Relaxed structures from a DFT study of Fe on Cu's site at the 1/2⟨110⟩ 60° dislocation in Cu (Fm-3m)

They can include metastable forms and reference structures, such as a clean host or a free molecule. Learned potentials proposed many of the starting structures, and made any amorphous part.

The defect in the dipole's cell (Cu629Fe, net moment 2.8 μB), relaxed in PBEsol with the first 420 atoms held:
630
Lattice="38.3183 0 -0.6299 1.134 24.7042 0.6525 0 0 7.559" pbc="T T T"
Cu 37.302 9.267 -0.253
Cu 34.447 11.239 -0.177
Cu 31.819 0.883 -0.057
Cu 25.798 4.902 -0.086
Cu 21.376 4.965 -0.121
Cu 16.905 5.121 -0.135
Cu 22.924 6.986 -0.073
Cu 27.272 6.958 -0.053
Cu 31.613 7.018 -0.056
Cu 18.603 7.118 -0.092
Cu 35.933 7.139 -0.117
Cu 33.022 9.123 -0.106
Cu 30.176 11.139 -0.064
Cu 36.321 1.027 0.007
Cu 33.232 2.956 -0.027
Cu 37.722 3.107 0.033
Cu 30.205 4.933 -0.049
Cu 34.618 5.036 -0.019
Cu 24.434 9.028 -0.037
Cu 28.729 9.04 -0.048
Cu 20.152 9.137 -0.045
Cu 1.882 7.311 0.271
Cu 34.638 21.572 0.59
Cu 36.044 23.65 0.636
Cu 2.519 1.179 0.718
Cu 0.779 5.183 0.729
Cu 37.773 19.651 0.664
Cu 39.147 21.733 0.676
Cu 3.948 3.23 0.837
Cu 36.519 17.538 0.844
Cu 7.054 1.239 0.867
Cu 38.01 13.446 0.908
Cu 11.574 1.232 0.953
Cu 8.514 3.272 1.002
Cu 5.376 5.264 1.049
Cu 36.582 11.314 0.997
Cu 35.155 15.408 1.004
Cu 13.071 3.241 1.051
Cu 19.151 5.034 1.129
Cu 14.624 5.216 1.125
Cu 9.965 5.306 1.124
Cu 38.073 7.225 1.056
Cu 35.164 9.186 1.094
Cu 33.741 13.292 1.095
Cu 34.068 0.947 1.237
Cu 31.001 2.902 1.207
Cu 23.59 4.921 1.154
Cu 28.002 4.907 1.194
Cu 32.408 4.977 1.225
Cu 20.756 7.04 1.176
Cu 25.098 6.959 1.198
Cu 29.444 6.98 1.209
Cu 33.777 7.071 1.185
Cu 16.478 7.215 1.163
Cu 8.213 7.37 1.197
Cu 12.332 7.409 1.169
Cu 26.582 9.021 1.222
Cu 22.288 9.067 1.22
Cu 30.876 9.075 1.191
Cu 18.027 9.23 1.212
Cu 13.807 9.441 1.219
Cu 9.595 9.493 1.25
Cu 32.311 11.181 1.15
Cu 35.471 3.026 1.258
Cu 36.843 5.107 1.274
Cu 5.38 9.435 1.33
Cu 6.79 11.538 1.327
Cu 15.279 11.455 1.26
Cu 11.032 11.574 1.276
Cu 8.23 13.638 1.325
Cu 12.496 13.624 1.302
Cu 9.696 15.72 1.333
Cu 13.987 15.659 1.337
Cu 6.839 17.767 1.347
Cu 3.883 19.775 1.335
Cu 2.234 23.81 1.326
Cu 4.005 7.338 1.35
Cu 2.533 11.462 1.442
Cu 3.964 13.57 1.393
Cu 1.111 15.571 1.445
Cu 5.401 15.675 1.358
Cu 2.503 17.683 1.365
Cu 11.186 17.778 1.36
Cu 8.288 19.837 1.367
Cu 12.703 19.811 1.406
Cu 5.296 21.849 1.355
Cu 9.753 21.882 1.421
Cu 6.732 23.905 1.412
Cu 1.119 9.351 1.524
Cu 11.227 23.913 1.505
Cu 0.26 1.11 1.93
Cu 35.528 19.575 1.856
Cu 36.899 21.653 1.904
Cu 33.785 23.576 1.852
Cu 38.3 23.733 1.927
Cu 1.669 3.186 1.986
Cu 38.663 17.619 2.031
Cu 4.785 1.219 2.052
Cu 9.318 1.248 2.18
Cu 13.827 1.177 2.232
Cu 6.231 3.251 2.2
Cu 3.078 5.236 2.17
Cu 38.716 11.397 2.162
Cu 37.29 15.494 2.156
Cu 34.39 17.446 2.242
Cu 15.343 3.156 2.32
Cu 10.794 3.279 2.294
Cu 37.302 9.267 2.267
Cu 34.447 11.239 2.343
Cu 35.876 13.363 2.262
Cu 25.798 4.902 2.434
Cu 21.376 4.965 2.399
Cu 16.905 5.121 2.384
Cu 7.662 5.286 2.365
Cu 12.299 5.29 2.387
Cu 22.924 6.986 2.447
Cu 18.603 7.118 2.427
Cu 35.933 7.139 2.403
Cu 14.389 7.326 2.424
Cu 10.282 7.41 2.438
Cu 33.022 9.123 2.414
Cu 31.819 0.883 2.463
Cu 36.321 1.027 2.526
Cu 33.232 2.956 2.492
Cu 30.205 4.933 2.47
Cu 34.618 5.036 2.501
Cu 27.272 6.958 2.466
Cu 31.613 7.018 2.463
Cu 6.117 7.343 2.503
Cu 24.434 9.028 2.483
Cu 28.729 9.04 2.472
Cu 20.152 9.137 2.475
Cu 15.915 9.339 2.473
Cu 7.49 9.461 2.54
Cu 11.7 9.499 2.49
Cu 30.176 11.139 2.456
Cu 17.398 11.351 2.517
Cu 13.156 11.537 2.525
Cu 37.722 3.107 2.552
Cu 4.665 11.505 2.634
Cu 8.911 11.566 2.556
Cu 6.098 13.609 2.611
Cu 10.362 13.648 2.569
Cu 14.627 13.561 2.56
Cu 7.548 15.706 2.6
Cu 11.843 15.705 2.593
Cu 4.669 17.732 2.61
Cu 13.359 17.744 2.632
Cu 9.011 17.784 2.611
Cu 1.675 19.72 2.579
Cu 6.086 19.815 2.609
Cu 10.493 19.836 2.647
Cu 3.066 21.799 2.589
Cu 7.524 21.876 2.647
Cu 4.482 23.87 2.623
Cu 3.256 9.406 2.669
Cu 1.828 13.517 2.715
Cu 3.254 15.63 2.651
Cu 11.98 21.866 2.709
Cu 8.982 23.918 2.724
Cu 1.882 7.311 2.79
Cu 13.468 23.881 2.791
Cu 34.638 21.572 3.11
Cu 2.519 1.179 3.238
Cu 0.779 5.183 3.249
Cu 37.773 19.651 3.183
Cu 39.147 21.733 3.195
Cu 36.044 23.65 3.156
Cu 7.054 1.239 3.387
Cu 3.948 3.23 3.357
Cu 38.01 13.446 3.427
Cu 36.519 17.538 3.364
Cu 11.574 1.232 3.472
Cu 8.514 3.272 3.521
Cu 36.582 11.314 3.517
Cu 35.155 15.408 3.524
Cu 13.071 3.241 3.571
Cu 19.151 5.034 3.649
Cu 14.624 5.216 3.644
Cu 5.376 5.264 3.569
Cu 9.965 5.306 3.644
Cu 38.073 7.225 3.576
Cu 35.164 9.186 3.614
Cu 33.741 13.292 3.615
Cu 31.001 2.902 3.727
Cu 23.59 4.921 3.674
Cu 28.002 4.907 3.713
Cu 32.408 4.977 3.744
Cu 20.756 7.04 3.696
Cu 25.098 6.959 3.718
Cu 29.444 6.98 3.729
Cu 33.777 7.071 3.705
Cu 16.478 7.215 3.683
Cu 8.213 7.37 3.717
Cu 12.332 7.409 3.689
Cu 26.582 9.021 3.741
Cu 22.288 9.067 3.739
Cu 30.876 9.075 3.711
Cu 18.027 9.23 3.732
Cu 13.807 9.441 3.739
Cu 32.311 11.181 3.669
Cu 34.068 0.947 3.757
Cu 35.471 3.026 3.777
Cu 36.843 5.107 3.793
Cu 5.38 9.435 3.849
Cu 9.595 9.493 3.769
Cu 6.79 11.538 3.847
Cu 15.279 11.455 3.779
Cu 11.032 11.574 3.796
Cu 8.23 13.638 3.844
Cu 12.496 13.624 3.822
Cu 2.234 23.81 3.846
Cu 4.005 7.338 3.87
Cu 3.964 13.57 3.913
Cu 5.401 15.675 3.878
Cu 9.696 15.72 3.853
Cu 13.987 15.659 3.857
Cu 2.503 17.683 3.885
Cu 6.839 17.767 3.866
Cu 11.186 17.778 3.88
Cu 3.883 19.775 3.854
Cu 8.288 19.837 3.887
Cu 12.703 19.811 3.925
Cu 5.296 21.849 3.875
Cu 9.753 21.882 3.941
Cu 6.732 23.905 3.932
Cu 1.119 9.351 4.043
Cu 2.533 11.462 3.961
Cu 1.111 15.571 3.965
Cu 11.227 23.913 4.024
Cu 0.26 1.11 4.449
Cu 35.528 19.575 4.376
Cu 36.899 21.653 4.424
Cu 33.785 23.576 4.372
Cu 38.3 23.733 4.447
Cu 1.669 3.186 4.505
Cu 38.663 17.619 4.55
Cu 4.785 1.219 4.571
Cu 9.318 1.248 4.7
Cu 6.231 3.251 4.719
Cu 3.078 5.236 4.69
Cu 38.716 11.397 4.681
Cu 37.29 15.494 4.676
Cu 13.827 1.177 4.751
Cu 15.343 3.156 4.84
Cu 10.794 3.279 4.814
Cu 37.302 9.267 4.786
Cu 35.876 13.363 4.781
Cu 34.39 17.446 4.762
Cu 21.376 4.965 4.919
Cu 16.905 5.121 4.904
Cu 7.662 5.286 4.885
Cu 12.299 5.29 4.907
Cu 18.603 7.118 4.947
Cu 35.933 7.139 4.922
Cu 14.389 7.326 4.943
Cu 33.022 9.123 4.934
Cu 34.447 11.239 4.862
Cu 31.819 0.883 4.982
Cu 36.321 1.027 5.046
Cu 33.232 2.956 5.012
Cu 25.798 4.902 4.953
Cu 30.205 4.933 4.99
Cu 34.618 5.036 5.02
Cu 22.924 6.986 4.966
Cu 27.272 6.958 4.986
Cu 31.613 7.018 4.983
Cu 6.117 7.343 5.022
Cu 10.282 7.41 4.958
Cu 24.434 9.028 5.003
Cu 28.729 9.04 4.992
Cu 20.152 9.137 4.994
Cu 15.915 9.339 4.992
Cu 11.7 9.499 5.01
Cu 30.176 11.139 4.975
Cu 17.398 11.351 5.037
Cu 13.156 11.537 5.045
Cu 37.722 3.107 5.072
Cu 7.49 9.461 5.06
Cu 8.911 11.566 5.076
Cu 6.098 13.609 5.131
Cu 10.362 13.648 5.089
Cu 14.627 13.561 5.08
Cu 7.548 15.706 5.12
Cu 11.843 15.705 5.113
Cu 4.669 17.732 5.129
Cu 9.011 17.784 5.13
Cu 1.675 19.72 5.099
Cu 6.086 19.815 5.129
Cu 3.066 21.799 5.109
Cu 4.482 23.87 5.142
Cu 3.256 9.406 5.188
Cu 4.665 11.505 5.153
Cu 1.828 13.517 5.234
Cu 3.254 15.63 5.17
Cu 13.359 17.744 5.151
Cu 10.493 19.836 5.167
Cu 7.524 21.876 5.167
Cu 11.98 21.866 5.229
Cu 8.982 23.918 5.244
Cu 1.882 7.311 5.31
Cu 13.468 23.881 5.311
Cu 34.638 21.571 5.63
Cu 37.773 19.651 5.703
Cu 39.147 21.733 5.715
Cu 36.044 23.65 5.675
Cu 2.519 1.179 5.758
Cu 0.779 5.183 5.768
Cu 7.054 1.239 5.907
Cu 3.948 3.23 5.877
Cu 38.01 13.446 5.947
Cu 36.519 17.538 5.883
Cu 11.574 1.232 5.992
Cu 8.514 3.272 6.041
Cu 36.582 11.314 6.036
Cu 35.155 15.408 6.043
Cu 13.071 3.241 6.09
Cu 5.376 5.264 6.088
Cu 38.073 7.225 6.096
Cu 35.164 9.186 6.133
Cu 33.741 13.292 6.134
Cu 31.001 2.902 6.247
Cu 23.59 4.921 6.194
Cu 28.002 4.907 6.233
Cu 19.151 5.034 6.168
Cu 14.624 5.216 6.164
Cu 9.965 5.306 6.164
Cu 20.756 7.04 6.215
Cu 25.098 6.959 6.237
Cu 29.444 6.98 6.249
Cu 33.777 7.071 6.224
Cu 16.478 7.215 6.202
Cu 8.213 7.37 6.236
Cu 12.332 7.409 6.209
Cu 30.876 9.075 6.231
Cu 32.311 11.181 6.189
Cu 34.068 0.947 6.277
Cu 35.471 3.026 6.297
Cu 32.408 4.977 6.264
Cu 36.843 5.107 6.313
Cu 26.582 9.021 6.261
Cu 22.288 9.067 6.259
Cu 18.027 9.23 6.251
Cu 13.807 9.441 6.258
Cu 9.595 9.493 6.289
Cu 15.279 11.455 6.299
Cu 11.032 11.574 6.316
Cu 12.496 13.624 6.342
Cu 4.005 7.338 6.389
Cu 5.38 9.435 6.369
Cu 6.79 11.538 6.367
Cu 3.964 13.57 6.433
Cu 8.23 13.638 6.364
Cu 5.401 15.675 6.397
Cu 9.696 15.72 6.373
Cu 13.987 15.659 6.377
Cu 2.503 17.683 6.404
Cu 6.839 17.767 6.386
Cu 11.186 17.778 6.4
Cu 3.883 19.775 6.374
Cu 8.288 19.837 6.406
Cu 12.703 19.811 6.445
Cu 5.296 21.849 6.395
Cu 2.234 23.81 6.365
Cu 2.533 11.462 6.481
Cu 1.111 15.571 6.484
Cu 9.753 21.882 6.461
Cu 6.732 23.905 6.452
Cu 11.227 23.913 6.544
Cu 1.119 9.351 6.563
Cu 35.528 19.575 6.895
Cu 36.899 21.653 6.944
Cu 33.785 23.576 6.892
Cu 0.26 1.11 6.969
Cu 1.669 3.186 7.025
Cu 38.3 23.733 6.966
Cu 4.785 1.219 7.091
Cu 38.663 17.619 7.07
Cu 9.318 1.248 7.22
Cu 6.231 3.251 7.239
Cu 3.078 5.236 7.209
Cu 38.716 11.397 7.201
Cu 37.29 15.494 7.196
Cu 13.827 1.177 7.271
Cu 10.794 3.279 7.334
Cu 35.876 13.363 7.301
Cu 34.39 17.446 7.281
Cu 15.343 3.156 7.359
Cu 7.662 5.286 7.405
Cu 12.299 5.29 7.426
Cu 6.117 7.343 7.542
Cu 14.389 7.326 7.463
Cu 10.282 7.41 7.478
Cu 15.915 9.339 7.512
Cu 11.7 9.499 7.53
Cu 7.49 9.461 7.58
Cu 17.398 11.351 7.556
Cu 13.156 11.537 7.565
Cu 8.911 11.566 7.595
Cu 10.362 13.648 7.61
Cu 14.627 13.561 7.599
Cu 7.548 15.706 7.64
Cu 11.843 15.705 7.633
Cu 4.669 17.732 7.649
Cu 1.675 19.72 7.619
Cu 6.086 19.815 7.648
Cu 3.066 21.799 7.628
Cu 3.256 9.406 7.708
Cu 4.665 11.505 7.673
Cu 6.098 13.609 7.651
Cu 3.254 15.63 7.69
Cu 13.359 17.744 7.671
Cu 9.011 17.784 7.651
Cu 10.493 19.836 7.686
Cu 7.524 21.876 7.688
Cu 11.98 21.866 7.75
Cu 4.482 23.87 7.662
Cu 1.828 13.517 7.754
Cu 8.982 23.918 7.763
Cu 13.468 23.881 7.83
Cu 18.338 0.993 -0.263
Cu 22.832 0.85 -0.23
Cu 27.321 0.825 -0.156
Cu 19.852 2.97 -0.184
Cu 24.317 2.868 -0.147
Cu 28.773 2.87 -0.083
Cu 31.608 13.244 -0.091
Cu 25.912 11.091 -0.016
Cu 21.645 11.161 -0.004
Cu 23.116 13.188 0.029
Cu 27.361 13.178 -0.005
Cu 28.778 15.287 0.007
Cu 30.153 17.4 0.035
Cu 24.57 15.231 0.063
Cu 20.357 15.38 0.083
Cu 25.977 17.338 0.114
Cu 21.883 17.401 0.131
Fe 23.996 19.428 0.169
Cu 28.647 19.459 0.199
Cu 25.507 21.457 0.267
Cu 22.475 23.548 0.328
Cu 33.239 19.515 0.435
Cu 30.076 21.493 0.378
Cu 26.987 23.494 0.386
Cu 31.521 23.528 0.525
Cu 20.589 0.906 1.01
Cu 16.083 1.089 0.985
Cu 25.074 0.822 1.059
Cu 22.087 2.906 1.091
Cu 26.544 2.857 1.143
Cu 17.604 3.058 1.067
Cu 29.569 0.842 1.157
Cu 28.044 11.107 1.226
Cu 29.481 13.21 1.22
Cu 30.891 15.311 1.211
Cu 32.266 17.404 1.168
Cu 23.778 11.105 1.253
Cu 19.518 11.247 1.256
Cu 25.241 13.161 1.277
Cu 20.992 13.263 1.295
Cu 16.753 13.471 1.3
Cu 22.462 15.278 1.336
Cu 26.674 15.252 1.301
Cu 18.245 15.487 1.345
Cu 23.932 17.309 1.391
Cu 28.052 17.377 1.351
Cu 19.794 17.501 1.392
Cu 15.525 17.684 1.383
Cu 26.34 19.437 1.432
Cu 21.686 19.508 1.432
Cu 17.146 19.687 1.428
Cu 30.935 19.482 1.531
Cu 23.236 21.485 1.506
Cu 18.698 21.66 1.49
Cu 14.21 21.822 1.47
Cu 15.712 23.816 1.549
Cu 27.793 21.472 1.566
Cu 24.729 23.502 1.609
Cu 20.219 23.63 1.572
Cu 32.361 21.517 1.749
Cu 29.25 23.505 1.706
Cu 22.832 0.849 2.289
Cu 18.338 0.993 2.256
Cu 19.851 2.972 2.335
Cu 27.318 0.822 2.363
Cu 24.317 2.868 2.372
Cu 28.772 2.868 2.437
Cu 31.608 13.244 2.428
Cu 33.019 15.344 2.382
Cu 25.912 11.089 2.503
Cu 21.645 11.161 2.515
Cu 23.115 13.188 2.549
Cu 27.361 13.179 2.515
Cu 28.778 15.287 2.526
Cu 18.873 13.366 2.559
Cu 24.571 15.227 2.585
Cu 20.356 15.379 2.602
Cu 16.122 15.583 2.602
Cu 25.98 17.336 2.636
Cu 30.152 17.4 2.555
Cu 21.875 17.392 2.65
Cu 17.675 17.601 2.65
Cu 24.014 19.436 2.685
Cu 28.647 19.459 2.719
Cu 19.395 19.598 2.693
Cu 14.918 19.76 2.68
Cu 16.448 21.751 2.742
Cu 25.51 21.456 2.787
Cu 20.959 21.564 2.757
Cu 22.474 23.548 2.849
Cu 17.963 23.727 2.821
Cu 30.077 21.493 2.897
Cu 26.983 23.49 2.906
Cu 33.24 19.515 2.955
Cu 31.521 23.528 3.044
Cu 20.586 0.912 3.529
Cu 16.083 1.09 3.505
Cu 25.073 0.823 3.579
Cu 22.088 2.905 3.61
Cu 17.604 3.058 3.586
Cu 29.569 0.841 3.676
Cu 26.544 2.857 3.663
Cu 28.044 11.107 3.746
Cu 29.482 13.21 3.739
Cu 30.891 15.311 3.731
Cu 32.266 17.404 3.687
Cu 23.778 11.105 3.772
Cu 19.518 11.247 3.776
Cu 25.242 13.157 3.797
Cu 20.992 13.264 3.815
Cu 16.753 13.47 3.82
Cu 26.674 15.254 3.821
Cu 22.463 15.28 3.855
Cu 18.244 15.486 3.864
Cu 23.928 17.318 3.904
Cu 28.053 17.379 3.872
Cu 19.795 17.502 3.913
Cu 15.525 17.683 3.902
Cu 21.682 19.504 3.95
Cu 17.143 19.687 3.948
Cu 26.348 19.436 3.955
Cu 23.232 21.483 4.027
Cu 18.697 21.661 4.01
Cu 14.211 21.822 3.989
Cu 30.937 19.482 4.05
Cu 27.792 21.471 4.086
Cu 24.727 23.499 4.129
Cu 20.218 23.631 4.092
Cu 15.712 23.816 4.068
Cu 29.251 23.505 4.225
Cu 32.361 21.517 4.269
Cu 22.832 0.848 4.809
Cu 18.338 0.993 4.777
Cu 27.319 0.823 4.883
Cu 24.317 2.868 4.892
Cu 19.851 2.971 4.856
Cu 31.608 13.244 4.948
Cu 33.018 15.345 4.902
Cu 28.772 2.868 4.956
Cu 25.912 11.089 5.024
Cu 21.645 11.161 5.035
Cu 27.361 13.179 5.033
Cu 28.779 15.287 5.046
Cu 23.116 13.188 5.068
Cu 18.873 13.366 5.078
Cu 24.571 15.23 5.1
Cu 20.356 15.379 5.122
Cu 16.122 15.583 5.122
Cu 30.153 17.4 5.074
Cu 25.98 17.336 5.153
Cu 21.875 17.392 5.171
Cu 17.675 17.601 5.169
Cu 24.013 19.435 5.211
Cu 28.647 19.459 5.238
Cu 19.395 19.598 5.211
Cu 14.918 19.76 5.2
Cu 25.509 21.456 5.305
Cu 20.96 21.565 5.276
Cu 16.448 21.751 5.262
Cu 17.963 23.727 5.341
Cu 30.076 21.493 5.417
Cu 26.984 23.49 5.425
Cu 22.473 23.552 5.364
Cu 33.238 19.514 5.474
Cu 31.521 23.528 5.564
Cu 20.588 0.907 6.05
Cu 16.083 1.089 6.025
Cu 25.073 0.823 6.098
Cu 22.088 2.905 6.13
Cu 17.604 3.058 6.106
Cu 29.569 0.841 6.196
Cu 26.544 2.857 6.182
Cu 32.266 17.404 6.207
Cu 23.778 11.105 6.292
Cu 28.044 11.108 6.265
Cu 19.519 11.247 6.296
Cu 25.241 13.162 6.316
Cu 29.481 13.21 6.259
Cu 20.992 13.264 6.335
Cu 16.753 13.47 6.339
Cu 26.674 15.251 6.34
Cu 30.892 15.311 6.251
Cu 22.462 15.278 6.374
Cu 18.245 15.486 6.384
Cu 23.931 17.311 6.419
Cu 28.053 17.378 6.392
Cu 19.794 17.501 6.434
Cu 15.525 17.684 6.421
Cu 26.342 19.437 6.477
Cu 21.688 19.51 6.468
Cu 17.147 19.687 6.468
Cu 23.236 21.488 6.545
Cu 18.698 21.66 6.53
Cu 14.21 21.822 6.509
Cu 30.934 19.482 6.57
Cu 27.793 21.472 6.605
Cu 24.729 23.502 6.649
Cu 20.219 23.63 6.612
Cu 15.712 23.816 6.588
Cu 29.25 23.504 6.745
Cu 32.361 21.517 6.788
Cu 33.019 15.344 7.422
Cu 18.872 13.365 7.598
Cu 16.122 15.583 7.642
Cu 17.673 17.601 7.689
Cu 19.398 19.598 7.731
Cu 14.918 19.76 7.719
Cu 20.961 21.565 7.796
Cu 16.447 21.751 7.781
Cu 17.963 23.726 7.86
